Relaxed structures from a DFT study of CH3C(CH2)(CH3)N adsorbed on Al-terminated Al3Ta(110)

They can include metastable forms and reference structures, such as a clean host or a free molecule. Learned potentials proposed many of the starting structures, and made any amorphous part.

A slab (Al66C4H8NTa18), relaxed in rev-vdW-DF2 with the first 48 atoms held:
97
Lattice="10.8783 0 0 -2.7196 12.8247 0 0 0 25" pbc="T T F"
Al 1.36 2.138 6
Al 4.079 2.138 6
Al 6.799 2.138 6
Al 9.518 2.138 6
Al -1.36 6.412 6
Al 1.36 6.412 6
Al 4.079 6.412 6
Al 6.799 6.412 6
Al -1.36 10.687 6
Al 1.36 10.687 6
Al 4.079 10.687 6
Al 6.799 10.687 6
Al 0 0 7.36
Ta 2.72 0 7.36
Al 5.439 0 7.36
Ta 8.159 0 7.36
Ta 0 4.275 7.36
Al 2.72 4.275 7.36
Ta 5.439 4.275 7.36
Al 8.159 4.275 7.36
Al 0 8.55 7.36
Ta 2.72 8.55 7.36
Al 5.439 8.55 7.36
Ta 8.159 8.55 7.36
Al 1.36 2.138 8.72
Al 4.079 2.138 8.72
Al 6.799 2.138 8.72
Al 9.518 2.138 8.72
Al -1.36 6.412 8.72
Al 1.36 6.412 8.72
Al 4.079 6.412 8.72
Al 6.799 6.412 8.72
Al -1.36 10.687 8.72
Al 1.36 10.687 8.72
Al 4.079 10.687 8.72
Al 6.799 10.687 8.72
Ta 0 0 10.079
Al 2.72 0 10.079
Ta 5.439 0 10.079
Al 8.159 0 10.079
Al 0 4.275 10.079
Ta 2.72 4.275 10.079
Al 5.439 4.275 10.079
Ta 8.159 4.275 10.079
Ta 0 8.55 10.079
Al 2.72 8.55 10.079
Ta 5.439 8.55 10.079
Al 8.159 8.55 10.079
Al 1.353 2.146 11.428
Al 4.075 2.134 11.408
Al 6.805 2.13 11.414
Al -1.357 6.404 11.373
Al 4.071 6.421 11.396
Al 6.794 6.415 11.404
Al -1.352 10.683 11.414
Al 1.363 10.674 11.418
Al 4.081 10.684 11.422
Al 6.798 10.691 11.411
Al 9.522 2.142 11.457
Al 1.354 6.399 11.504
Ta 8.165 -0.001 12.805
Ta -0.03 4.247 12.775
Ta 5.434 4.294 12.765
Ta 2.73 8.526 12.809
Ta 8.165 8.554 12.793
Ta 0.004 12.817 12.796
Al 2.724 4.289 12.904
Al 0.002 0.009 12.972
Al 8.126 4.262 12.953
Al 5.443 8.55 12.991
Al 2.725 12.823 13.011
Al 0.024 8.475 13.086
Al 4.118 2.16 14.047
Al 4.064 6.422 14.023
Al 6.789 6.408 14.039
Al 9.48 6.392 13.975
Al 1.47 2.134 14.074
Al 6.782 2.158 14.059
Al 9.456 2.176 14.139
Al -1.348 10.674 14.052
Al 1.366 10.674 14.057
Al 4.077 10.675 14.057
Al 6.796 10.682 14.059
Al 1.304 6.149 14.39
N 0.068 3.127 14.843
H 9.353 5.116 16.027
H 2.309 4.573 16.135
C 1.289 5.005 16.106
C 0.257 3.838 16.171
C 9.79 4.349 16.691
H 9.059 3.527 16.77
H 1.738 2.377 16.851
H 1.193 5.604 17.027
H 0.049 1.932 17.229
C 0.759 2.774 17.168
H -0.971 4.807 17.685
H 0.882 3.203 18.174

A slab (Al66C4H8NTa18), relaxed in rev-vdW-DF2 with the first 48 atoms held:
97
Lattice="10.8783 0 0 -2.7196 12.8247 0 0 0 25" pbc="T T F"
Al 1.36 2.138 6
Al 4.079 2.138 6
Al 6.799 2.138 6
Al 9.518 2.138 6
Al -1.36 6.412 6
Al 1.36 6.412 6
Al 4.079 6.412 6
Al 6.799 6.412 6
Al -1.36 10.687 6
Al 1.36 10.687 6
Al 4.079 10.687 6
Al 6.799 10.687 6
Al 0 0 7.36
Ta 2.72 0 7.36
Al 5.439 0 7.36
Ta 8.159 0 7.36
Ta 0 4.275 7.36
Al 2.72 4.275 7.36
Ta 5.439 4.275 7.36
Al 8.159 4.275 7.36
Al 0 8.55 7.36
Ta 2.72 8.55 7.36
Al 5.439 8.55 7.36
Ta 8.159 8.55 7.36
Al 1.36 2.138 8.72
Al 4.079 2.138 8.72
Al 6.799 2.138 8.72
Al 9.518 2.138 8.72
Al -1.36 6.412 8.72
Al 1.36 6.412 8.72
Al 4.079 6.412 8.72
Al 6.799 6.412 8.72
Al -1.36 10.687 8.72
Al 1.36 10.687 8.72
Al 4.079 10.687 8.72
Al 6.799 10.687 8.72
Ta 0 0 10.079
Al 2.72 0 10.079
Ta 5.439 0 10.079
Al 8.159 0 10.079
Al 0 4.275 10.079
Ta 2.72 4.275 10.079
Al 5.439 4.275 10.079
Ta 8.159 4.275 10.079
Ta 0 8.55 10.079
Al 2.72 8.55 10.079
Ta 5.439 8.55 10.079
Al 8.159 8.55 10.079
Al 1.36 2.14 11.414
Al 4.077 2.137 11.408
Al 6.797 2.132 11.407
Al 9.516 2.135 11.412
Al -1.349 6.413 11.381
Al 4.066 6.423 11.446
Al 6.797 6.406 11.416
Al -1.355 10.69 11.411
Al 1.366 10.675 11.415
Al 4.081 10.678 11.415
Al 6.8 10.689 11.407
Al 1.359 6.428 11.492
Ta 2.723 0.002 12.796
Ta -0.01 4.29 12.77
Ta 5.435 4.251 12.776
Ta 8.178 8.566 12.768
Ta 5.439 12.816 12.782
Ta 2.725 8.506 12.905
Al -0.001 0.004 12.996
Al 2.709 4.276 12.953
Al 8.145 4.254 12.985
Al -0.01 8.529 12.965
Al 5.475 8.54 12.979
Al 2.723 12.814 12.999
Al 6.807 2.126 14.045
Al 9.436 6.395 14.007
Al 4.086 10.683 14.049
Al 6.804 10.688 14.045
Al 1.337 2.147 14.062
Al 4.079 2.128 14.05
Al 9.524 2.148 14.051
Al 4.268 6.343 14.091
Al 6.841 6.426 14.061
Al -1.355 10.688 14.053
Al 1.36 10.688 14.054
Al 1.161 6.338 14.312
N 2.807 7.201 14.78
C 0.828 7.087 16.192
C 2.358 7.319 16.241
H 0.254 8.025 16.248
H 2.248 9.49 16.384
H 2.752 5.197 16.582
H 3.851 8.817 16.778
C 2.763 8.647 16.868
C 3.029 6.175 17.011
H 4.128 6.269 16.973
H 0.468 6.4 16.971
H 2.492 8.652 17.935
H 2.721 6.184 18.067

A slab (Al66C4H8NTa18), relaxed in rev-vdW-DF2 with the first 48 atoms held:
97
Lattice="10.8783 0 0 -2.7196 12.8247 0 0 0 25" pbc="T T F"
Al 1.36 2.138 6
Al 4.079 2.138 6
Al 6.799 2.138 6
Al 9.518 2.138 6
Al -1.36 6.412 6
Al 1.36 6.412 6
Al 4.079 6.412 6
Al 6.799 6.412 6
Al -1.36 10.687 6
Al 1.36 10.687 6
Al 4.079 10.687 6
Al 6.799 10.687 6
Al 0 0 7.36
Ta 2.72 0 7.36
Al 5.439 0 7.36
Ta 8.159 0 7.36
Ta 0 4.275 7.36
Al 2.72 4.275 7.36
Ta 5.439 4.275 7.36
Al 8.159 4.275 7.36
Al 0 8.55 7.36
Ta 2.72 8.55 7.36
Al 5.439 8.55 7.36
Ta 8.159 8.55 7.36
Al 1.36 2.138 8.72
Al 4.079 2.138 8.72
Al 6.799 2.138 8.72
Al 9.518 2.138 8.72
Al -1.36 6.412 8.72
Al 1.36 6.412 8.72
Al 4.079 6.412 8.72
Al 6.799 6.412 8.72
Al -1.36 10.687 8.72
Al 1.36 10.687 8.72
Al 4.079 10.687 8.72
Al 6.799 10.687 8.72
Ta 0 0 10.079
Al 2.72 0 10.079
Ta 5.439 0 10.079
Al 8.159 0 10.079
Al 0 4.275 10.079
Ta 2.72 4.275 10.079
Al 5.439 4.275 10.079
Ta 8.159 4.275 10.079
Ta 0 8.55 10.079
Al 2.72 8.55 10.079
Ta 5.439 8.55 10.079
Al 8.159 8.55 10.079
Al 1.352 2.146 11.395
Al 4.074 2.14 11.404
Al 6.801 2.129 11.373
Al -1.356 6.399 11.418
Al 1.361 6.409 11.422
Al 4.078 6.416 11.411
Al 6.806 6.408 11.414
Al -1.364 10.684 11.408
Al 1.366 10.68 11.414
Al 6.793 10.696 11.428
Al 9.513 2.124 11.503
Al 4.083 10.692 11.457
Ta 2.715 0.019 12.764
Ta 0.01 4.251 12.808
Ta 5.446 4.279 12.793
Ta 2.726 8.549 12.805
Ta 8.163 8.542 12.796
Ta 5.41 12.798 12.774
Al 0.005 0.014 12.904
Al 2.724 4.275 12.991
Al 0.006 8.548 13.011
Al 5.441 8.559 12.972
Al 2.687 12.812 12.953
Al 8.184 4.2 13.085
Al 1.346 2.147 14.023
Al 4.069 2.133 14.038
Al 6.761 2.117 13.974
Al -1.321 10.71 14.047
Al -1.354 6.399 14.057
Al 1.358 6.4 14.057
Al 4.077 6.407 14.059
Al 6.811 6.4 14.052
Al 1.343 10.707 14.059
Al 4.018 10.726 14.14
Al 6.909 10.684 14.073
Al 9.463 1.876 14.388
N 5.508 11.677 14.842
H 6.626 0.826 16.012
H 10.472 0.297 16.124
C 9.451 0.73 16.101
C 5.699 12.388 16.169
C 7.074 0.077 16.689
H 7.178 10.925 16.848
H 3.629 12.076 16.79
H 9.36 1.328 17.023
H 5.488 10.486 17.233
C 6.201 11.326 17.167
H 7.195 0.555 17.672
H 6.328 11.757 18.171

A slab (Al66C4H8NTa18), relaxed in rev-vdW-DF2 with the first 48 atoms held:
97
Lattice="10.8783 0 0 -2.7196 12.8247 0 0 0 25" pbc="T T F"
Al 1.36 2.138 6
Al 4.079 2.138 6
Al 6.799 2.138 6
Al 9.518 2.138 6
Al -1.36 6.412 6
Al 1.36 6.412 6
Al 4.079 6.412 6
Al 6.799 6.412 6
Al -1.36 10.687 6
Al 1.36 10.687 6
Al 4.079 10.687 6
Al 6.799 10.687 6
Al 0 0 7.36
Ta 2.72 0 7.36
Al 5.439 0 7.36
Ta 8.159 0 7.36
Ta 0 4.275 7.36
Al 2.72 4.275 7.36
Ta 5.439 4.275 7.36
Al 8.159 4.275 7.36
Al 0 8.55 7.36
Ta 2.72 8.55 7.36
Al 5.439 8.55 7.36
Ta 8.159 8.55 7.36
Al 1.36 2.138 8.72
Al 4.079 2.138 8.72
Al 6.799 2.138 8.72
Al 9.518 2.138 8.72
Al -1.36 6.412 8.72
Al 1.36 6.412 8.72
Al 4.079 6.412 8.72
Al 6.799 6.412 8.72
Al -1.36 10.687 8.72
Al 1.36 10.687 8.72
Al 4.079 10.687 8.72
Al 6.799 10.687 8.72
Ta 0 0 10.079
Al 2.72 0 10.079
Ta 5.439 0 10.079
Al 8.159 0 10.079
Al 0 4.275 10.079
Ta 2.72 4.275 10.079
Al 5.439 4.275 10.079
Ta 8.159 4.275 10.079
Ta 0 8.55 10.079
Al 2.72 8.55 10.079
Ta 5.439 8.55 10.079
Al 8.159 8.55 10.079
Al 1.366 2.129 11.427
Al 6.793 2.145 11.414
Al 9.522 2.141 11.408
Al -1.364 6.426 11.418
Al 1.352 6.417 11.414
Al 4.08 6.409 11.411
Al 6.797 6.416 11.422
Al 1.357 10.696 11.373
Al 4.084 10.685 11.404
Al 6.807 10.679 11.396
Al 4.075 2.133 11.457
Al -1.355 10.701 11.503
Ta 2.749 0.028 12.775
Ta -0.004 4.283 12.796
Ta 5.433 4.276 12.805
Ta 2.713 8.546 12.793
Ta 8.148 8.574 12.808
Ta 5.444 12.806 12.764
Al 8.154 12.811 12.904
Al 5.472 0.013 12.953
Al 2.717 4.266 12.971
Al 8.153 4.277 13.011
Al 5.435 8.55 12.992
Al -0.025 8.625 13.086
Al 9.479 2.115 14.047
Al 1.397 10.707 13.975
Al 4.089 10.693 14.039
Al 6.813 10.678 14.023
Al 1.249 2.142 14.073
Al 4.14 2.1 14.139
Al 6.816 2.118 14.059
Al 1.347 6.425 14.052
Al 4.082 6.418 14.059
Al 6.801 6.425 14.057
Al 9.512 6.426 14.057
Al -1.304 10.95 14.388
N 2.65 1.15 14.842
H 1.538 12.011 16.015
C -1.29 12.096 16.102
H -2.311 12.527 16.131
C 2.459 0.441 16.169
C 1.087 12.758 16.692
H 4.527 0.763 16.792
H 0.971 1.895 16.849
H -1.195 11.497 17.024
C 1.952 1.502 17.166
H 2.658 2.346 17.23
H 0.968 12.281 17.675
H 1.83 1.071 18.171

A slab (Al66C4H8NTa18), relaxed in rev-vdW-DF2 with the first 48 atoms held:
97
Lattice="10.8783 0 0 -2.7196 12.8247 0 0 0 25" pbc="T T F"
Al 1.36 2.138 6
Al 4.079 2.138 6
Al 6.799 2.138 6
Al 9.518 2.138 6
Al -1.36 6.412 6
Al 1.36 6.412 6
Al 4.079 6.412 6
Al 6.799 6.412 6
Al -1.36 10.687 6
Al 1.36 10.687 6
Al 4.079 10.687 6
Al 6.799 10.687 6
Al 0 0 7.36
Ta 2.72 0 7.36
Al 5.439 0 7.36
Ta 8.159 0 7.36
Ta 0 4.275 7.36
Al 2.72 4.275 7.36
Ta 5.439 4.275 7.36
Al 8.159 4.275 7.36
Al 0 8.55 7.36
Ta 2.72 8.55 7.36
Al 5.439 8.55 7.36
Ta 8.159 8.55 7.36
Al 1.36 2.138 8.72
Al 4.079 2.138 8.72
Al 6.799 2.138 8.72
Al 9.518 2.138 8.72
Al -1.36 6.412 8.72
Al 1.36 6.412 8.72
Al 4.079 6.412 8.72
Al 6.799 6.412 8.72
Al -1.36 10.687 8.72
Al 1.36 10.687 8.72
Al 4.079 10.687 8.72
Al 6.799 10.687 8.72
Ta 0 0 10.079
Al 2.72 0 10.079
Ta 5.439 0 10.079
Al 8.159 0 10.079
Al 0 4.275 10.079
Ta 2.72 4.275 10.079
Al 5.439 4.275 10.079
Ta 8.159 4.275 10.079
Ta 0 8.55 10.079
Al 2.72 8.55 10.079
Ta 5.439 8.55 10.079
Al 8.159 8.55 10.079
Al 1.358 2.137 11.412
Al 4.082 2.134 11.408
Al 6.799 2.135 11.41
Al 9.515 2.132 11.41
Al -1.356 6.404 11.391
Al 4.061 6.43 11.43
Al 6.79 6.409 11.407
Al -1.35 10.682 11.411
Al 1.371 10.681 11.401
Al 4.086 10.678 11.422
Al 6.804 10.689 11.408
Al 1.356 6.422 11.526
Ta -0.006 4.28 12.78
Ta 5.434 4.266 12.784
Ta 8.178 8.554 12.779
Ta 0 12.823 12.799
Ta 5.441 12.819 12.781
Al 2.721 4.249 12.904
Ta 2.741 8.527 12.887
Al 10.874 0 12.995
Al 8.149 4.268 12.99
Al -0.005 8.532 12.974
Al 5.473 8.536 12.98
Al 2.727 12.823 12.996
Al 6.803 2.134 14.05
Al 9.517 2.141 14.046
Al 6.835 6.416 14.047
Al 9.5 6.401 14.011
Al -1.364 10.692 14.047
Al 1.362 10.684 14.035
Al 1.342 2.13 14.063
Al 4.082 2.132 14.058
Al 4.175 6.38 14.051
Al 4.084 10.684 14.06
Al 6.799 10.688 14.051
Al 1.251 5.859 14.675
N 2.633 7.228 14.713
H 0.558 8.452 16.111
C 2.452 7.368 16.24
H 1.992 9.501 16.343
H 4.325 8.458 16.526
C 1.744 6.035 16.602
C 1.538 8.533 16.611
H 4.462 6.684 16.739
H 2.481 5.26 16.879
C 3.812 7.56 16.912
H 1.011 6.121 17.416
H 1.365 8.532 17.698
H 3.694 7.67 18.002
